Relaxed crystal structures

Hf2CO2 (P63/mmc), relaxed in r2SCAN+rVV10:
{"group": "P6_3/mmc", "cell": {"a": 3.364, "c": 12.167}, "sites": [["Hf", "4f", "1/3", "2/3", 0.1306], ["C", "2b", 0, 0, 0.25], ["O", "4f", "1/3", "2/3", 0.5666]]}

Hf2CO2 (C2/m), relaxed in r2SCAN+rVV10:
{"group": "C2/m", "cell": {"a": 13.258, "b": 3.278, "c": 8.492, "beta": 94.57}, "sites": [["Hf", "4i", 0.1404, 0.5, 0.4595], ["Hf", "4i", 0.1633, 0.5, 0.1012], ["Hf", "4i", 0.4671, 0.5, 0.1937], ["C", "4i", 0.1313, 0, 0.2609], ["O", "4i", 0.3213, 0.5, 0.0741], ["O", "4i", 0.3028, 0.5, 0.4163], ["O", "4i", 0.4626, 0, 0.3535], ["C", "2b", 0, 0.5, 0]]}

Hf2CO2 (P-3m1), relaxed in r2SCAN+rVV10:
{"group": "P-3m1", "cell": {"a": 3.404, "c": 91.669}, "sites": [["Hf", "1a", 0, 0, 0], ["Hf", "2d", "1/3", "2/3", 0.0286], ["Hf", "2d", "2/3", "1/3", 0.0573], ["Hf", "2c", 0, 0, 0.0859], ["Hf", "2d", "1/3", "2/3", 0.1145], ["Hf", "2d", "2/3", "1/3", 0.143], ["Hf", "2c", 0, 0, 0.1717], ["Hf", "2d", "1/3", "2/3", 0.2004], ["Hf", "2d", "2/3", "1/3", 0.2296], ["Hf", "2d", "1/3", "2/3", 0.2634], ["Hf", "2c", 0, 0, 0.2972], ["Hf", "2d", "2/3", "1/3", 0.331], ["Hf", "2d", "1/3", "2/3", 0.3648], ["Hf", "2c", 0, 0, 0.3986], ["Hf", "2d", "2/3", "1/3", 0.4324], ["Hf", "2d", "1/3", "2/3", 0.4662], ["Hf", "1b", 0, 0, 0.5], ["C", "2d", "2/3", "1/3", 0.0143], ["C", "2c", 0, 0, 0.0429], ["C", "2d", "1/3", "2/3", 0.0715], ["C", "2d", "2/3", "1/3", 0.1002], ["C", "2c", 0, 0, 0.1288], ["C", "2d", "1/3", "2/3", 0.1574], ["C", "2d", "2/3", "1/3", 0.1861], ["C", "2c", 0, 0, 0.2148], ["O", "2d", "1/3", "2/3", 0.2384], ["O", "2d", "2/3", "1/3", 0.2546], ["O", "2c", 0, 0, 0.2723], ["O", "2d", "1/3", "2/3", 0.2883], ["O", "2d", "2/3", "1/3", 0.3061], ["O", "2c", 0, 0, 0.3221], ["O", "2d", "1/3", "2/3", 0.3399], ["O", "2d", "2/3", "1/3", 0.3559], ["O", "2c", 0, 0, 0.3737], ["O", "2d", "1/3", "2/3", 0.3897], ["O", "2d", "2/3", "1/3", 0.4075], ["O", "2c", 0, 0, 0.4235], ["O", "2d", "1/3", "2/3", 0.4413], ["O", "2d", "2/3", "1/3", 0.4573], ["O", "2c", 0, 0, 0.4751], ["O", "2d", "1/3", "2/3", 0.4911]]}

Hf2CO2 (Pmn21), relaxed in r2SCAN+rVV10:
{"group": "Pmn2_1", "cell": {"a": 3.25, "b": 65.331, "c": 4.646}, "sites": [["Hf", "2a", 0.5, 0.0125, 0.5003], ["Hf", "2a", 0, 0.0377, 0.0003], ["Hf", "2a", 0.5, 0.0627, 0.5004], ["Hf", "2a", 0, 0.0878, 0.0004], ["Hf", "2a", 0.5, 0.1129, 0.5004], ["Hf", "2a", 0, 0.138, 0.0005], ["Hf", "2a", 0.5, 0.1634, 0.5007], ["Hf", "2a", 0, 0.1879, 0], ["Hf", "2a", 0.5, 0.2168, 0.5054], ["Hf", "2a", 0, 0.2552, 0.0011], ["Hf", "2a", 0.5, 0.2928, 0.5035], ["Hf", "2a", 0, 0.3304, 0.0027], ["Hf", "2a", 0.5, 0.3681, 0.5029], ["Hf", "2a", 0, 0.4058, 0.0027], ["Hf", "2a", 0.5, 0.4435, 0.5027], ["Hf", "2a", 0, 0.4812, 0.0027], ["C", "2a", 0.5, 0.0125, 0.0003], ["C", "2a", 0, 0.0377, 0.5003], ["C", "2a", 0.5, 0.0627, 0.0003], ["C", "2a", 0, 0.0879, 0.5004], ["C", "2a", 0.5, 0.1128, 0.0004], ["C", "2a", 0, 0.1383, 0.5005], ["C", "2a", 0.5, 0.1627, 0.0006], ["C", "2a", 0, 0.1895, 0.5008], ["O", "2a", 0.5, 0.2072, -0.0199], ["O", "2a", 0, 0.2319, 0.3211], ["O", "2a", 0.5, 0.2422, 0.7803], ["O", "2a", 0.5, 0.2691, 0.2053], ["O", "2a", 0, 0.2792, 0.7115], ["O", "2a", 0, 0.3067, 0.2994], ["O", "2a", 0.5, 0.3165, 0.7986], ["O", "2a", 0.5, 0.3445, 0.2058], ["O", "2a", 0, 0.3541, 0.7059], ["O", "2a", 0, 0.3822, 0.3001], ["O", "2a", 0.5, 0.3917, 0.8002], ["O", "2a", 0.5, 0.4199, 0.2051], ["O", "2a", 0, 0.4294, 0.7051], ["O", "2a", 0, 0.4576, 0.3003], ["O", "2a", 0.5, 0.4671, 0.8003], ["O", "2a", 0.5, 0.4953, 0.205]]}

HfO2 (Pnma), relaxed in r2SCAN+rVV10:
{"group": "Pnma", "cell": {"a": 5.532, "b": 3.302, "c": 6.45}, "sites": [["Hf", "4c", 0.2471, 0.25, 0.1104], ["O", "4c", 0.3598, 0.25, 0.4252], ["O", "4c", 0.0237, 0.75, 0.3394]]}

Hf2CO2 (P-1), relaxed in r2SCAN+rVV10:
{"group": "P-1", "cell": {"a": 6.562, "b": 7.252, "c": 22.909, "alpha": 92.5, "beta": 93.99, "gamma": 63.62}, "sites": [["Hf", "2i", 0.0813, 0.8639, 0.0684], ["Hf", "2i", 0.6498, 0.7641, 0.0741], ["Hf", "2i", 0.1334, 0.3106, 0.0839], ["Hf", "2i", 0.6053, 0.3113, 0.0532], ["Hf", "2i", 0.8224, 0.4808, 0.1996], ["Hf", "2i", 0.3891, 0.3799, 0.2108], ["Hf", "2i", 0.8676, 0.9267, 0.2314], ["Hf", "2i", 0.3335, 0.9341, 0.1958], ["Hf", "2i", 0.7776, 0.618, 0.3537], ["Hf", "2i", 0.2808, 0.6176, 0.3508], ["Hf", "2i", 0.5275, 0.1158, 0.347], ["Hf", "2i", 0.034, 0.1189, 0.3468], ["Hf", "2i", 0.9253, 0.8762, 0.4495], ["Hf", "2i", 0.4245, 0.8751, 0.4498], ["Hf", "2i", 0.6769, 0.3694, 0.4501], ["Hf", "2i", 0.178, 0.3712, 0.4497], ["C", "2i", 0.8985, 0.8694, 0.342], ["C", "2i", 0.4164, 0.8593, 0.3531], ["C", "2i", 0.6513, 0.3701, 0.3454], ["C", "2i", 0.1537, 0.3669, 0.3486], ["C", "2i", 0.8033, 0.6219, 0.4491], ["C", "2i", 0.3001, 0.6219, 0.4487], ["C", "2i", 0.5526, 0.1233, 0.4488], ["C", "2i", 0.0505, 0.1222, 0.4498], ["O", "2i", 0.3336, 0.2647, 0.0154], ["O", "2i", 0.4024, 0.3656, 0.123], ["O", "2i", 1.0042, 0.6192, 0.0701], ["O", "2i", 0.7275, 0.0057, 0.0694], ["O", "2i", 0.4056, 0.6462, 0.0399], ["O", "2i", 0.3269, 0.9772, 0.0997], ["O", "2i", 0.9591, 0.1708, 0.0312], ["O", "2i", 0.7741, 0.4557, 0.109], ["O", "2i", 0.0726, 0.8766, 0.1569], ["O", "2i", 0.1137, 1.011, 0.2598], ["O", "2i", 0.7393, 0.2431, 0.2054], ["O", "2i", 0.4778, 0.6249, 0.2204], ["O", "2i", 0.1456, 0.2643, 0.176], ["O", "2i", 0.0562, 0.5983, 0.2351], ["O", "2i", 0.6864, 0.794, 0.1703], ["O", "2i", 0.507, 0.087, 0.2482]]}

Hf2CO2 (P21/m), relaxed in r2SCAN+rVV10:
{"group": "P2_1/m", "cell": {"a": 5.621, "b": 3.306, "c": 48.087, "beta": 90.09}, "sites": [["Hf", "2e", 0.2498, 0.25, 0], ["Hf", "2e", 0.5834, 0.25, 0.0554], ["Hf", "2e", 0.0839, 0.75, 0.0556], ["Hf", "2e", 0.9168, 0.25, 0.111], ["Hf", "2e", 0.4181, 0.75, 0.1111], ["Hf", "2e", 0.2516, 0.25, 0.1663], ["Hf", "2e", 0.7501, 0.75, 0.1673], ["Hf", "2e", 0.5716, 0.25, 0.2265], ["Hf", "2e", 0.0882, 0.75, 0.2208], ["Hf", "2e", 0.2666, 0.25, 0.3111], ["Hf", "2e", 0.7711, 0.75, 0.2879], ["Hf", "2e", 0.7579, 0.25, 0.3533], ["Hf", "2e", 0.2535, 0.75, 0.3811], ["Hf", "2e", 0.2459, 0.25, 0.448], ["Hf", "2e", 0.753, 0.75, 0.4189], ["Hf", "2e", 0.7463, 0.25, 0.4854], ["C", "2e", 0.9166, 0.25, 0.0277], ["C", "2e", 0.4171, 0.75, 0.0279], ["C", "2e", 0.25, 0.25, 0.0833], ["C", "2e", 0.751, 0.75, 0.0835], ["C", "2e", 0.5821, 0.25, 0.1389], ["C", "2e", 0.0859, 0.75, 0.1392], ["C", "2e", 0.9111, 0.25, 0.1938], ["C", "2e", 0.4242, 0.75, 0.1959], ["O", "2e", 0.225, 0.25, 0.24], ["O", "2e", 0.7718, 0.75, 0.2433], ["O", "2e", 0.8856, 0.25, 0.3116], ["O", "2e", 0.5242, 0.75, 0.3197], ["O", "2e", 0.1466, 0.75, 0.2877], ["O", "2e", 0.5596, 0.25, 0.2752], ["O", "2e", 0.3584, 0.25, 0.3549], ["O", "2e", 0.0116, 0.75, 0.3474], ["O", "2e", 0.6349, 0.75, 0.3769], ["O", "2e", 0.9748, 0.25, 0.3891], ["O", "2e", 0.8594, 0.25, 0.4433], ["O", "2e", 0.5261, 0.75, 0.4548], ["O", "2e", 0.1403, 0.75, 0.4236], ["O", "2e", 0.4728, 0.25, 0.4118], ["O", "2e", 0.3601, 0.25, 0.4901], ["O", "2e", 0.0253, 0.75, 0.4786]]}

HfO2 (P21/m), relaxed in r2SCAN+rVV10:
{"group": "P2_1/m", "cell": {"a": 5.81, "b": 3.444, "c": 3.816, "beta": 115.8}, "sites": [["Hf", "2e", 0.2689, 0.25, 0.0989], ["O", "2e", 0.9214, 0.25, 0.1583], ["O", "2e", 0.4358, 0.25, 0.7006]]}

Hf2CO2 (P21/m), relaxed in r2SCAN+rVV10:
{"group": "P2_1/m", "cell": {"a": 5.726, "b": 3.344, "c": 49.466, "beta": 94.64}, "sites": [["Hf", "2e", 0.2496, 0.25, -0.0001], ["Hf", "2e", 0.6207, 0.25, 0.0537], ["Hf", "2e", 0.1216, 0.75, 0.0538], ["Hf", "2e", 0.9914, 0.25, 0.1075], ["Hf", "2e", 0.4933, 0.75, 0.1076], ["Hf", "2e", 0.3631, 0.25, 0.161], ["Hf", "2e", 0.8632, 0.75, 0.1621], ["Hf", "2e", 0.725, 0.25, 0.2185], ["Hf", "2e", 0.2375, 0.75, 0.2144], ["Hf", "2e", 0.4618, 0.25, 0.2928], ["Hf", "2e", 0.9627, 0.75, 0.279], ["Hf", "2e", 0.22, 0.25, 0.3646], ["Hf", "2e", 0.7257, 0.75, 0.3496], ["Hf", "2e", 0.983, 0.25, 0.4362], ["Hf", "2e", 0.4894, 0.75, 0.4208], ["Hf", "2e", 0.2532, 0.75, 0.4923], ["C", "2e", 0.9352, 0.25, 0.0268], ["C", "2e", 0.4359, 0.75, 0.027], ["C", "2e", 0.3059, 0.25, 0.0806], ["C", "2e", 0.8073, 0.75, 0.0809], ["C", "2e", 0.6751, 0.25, 0.1345], ["C", "2e", 0.1798, 0.75, 0.1348], ["C", "2e", 0.0412, 0.25, 0.1877], ["C", "2e", 0.5557, 0.75, 0.1896], ["O", "2e", 0.3896, 0.25, 0.2315], ["O", "2e", 0.9341, 0.75, 0.2355], ["O", "2e", 0.1042, 0.25, 0.2987], ["O", "2e", 0.3247, 0.75, 0.2727], ["O", "2e", 0.7379, 0.25, 0.2651], ["O", "2e", 0.701, 0.75, 0.307], ["O", "2e", 0.8573, 0.25, 0.3692], ["O", "2e", 0.0884, 0.75, 0.3452], ["O", "2e", 0.4828, 0.25, 0.3357], ["O", "2e", 0.4658, 0.75, 0.3783], ["O", "2e", 0.6199, 0.25, 0.4405], ["O", "2e", 0.8525, 0.75, 0.4166], ["O", "2e", 0.2436, 0.25, 0.4072], ["O", "2e", 0.2293, 0.75, 0.4498], ["O", "2e", 0.6163, 0.75, 0.4881], ["O", "2e", 0.0069, 0.25, 0.4787]]}

Hf2CO2 (P21/m), relaxed in r2SCAN+rVV10:
{"group": "P2_1/m", "cell": {"a": 5.744, "b": 3.346, "c": 24.541, "beta": 91.46}, "sites": [["Hf", "2e", 0.0494, 0.25, 0.129], ["Hf", "2e", 0.0709, 0.25, 0.3929], ["Hf", "2e", 0.1031, 0.25, 0.7146], ["Hf", "2e", 0.3801, 0.25, 0.2775], ["Hf", "2e", 0.4291, 0.25, 0.6096], ["Hf", "2e", 0.4375, 0.25, 0.8441], ["Hf", "2e", 0.7409, 0.25, 0.9857], ["Hf", "2e", 0.7481, 0.25, 0.5003], ["C", "2e", 0.0861, 0.25, 0.555], ["C", "2e", 0.4072, 0.25, 0.4466], ["C", "2e", 0.7251, 0.25, 0.3394], ["C", "2e", 0.7611, 0.25, 0.6649], ["O", "2e", 0.0299, 0.25, 0.0428], ["O", "2e", 0.0334, 0.25, 0.2515], ["O", "2e", 0.0698, 0.25, 0.831], ["O", "2e", 0.3504, 0.25, 0.1841], ["O", "2e", 0.3745, 0.25, 0.9757], ["O", "2e", 0.4247, 0.25, 0.7568], ["O", "2e", 0.6866, 0.25, 0.1169], ["O", "2e", 0.7255, 0.25, 0.8999]]}
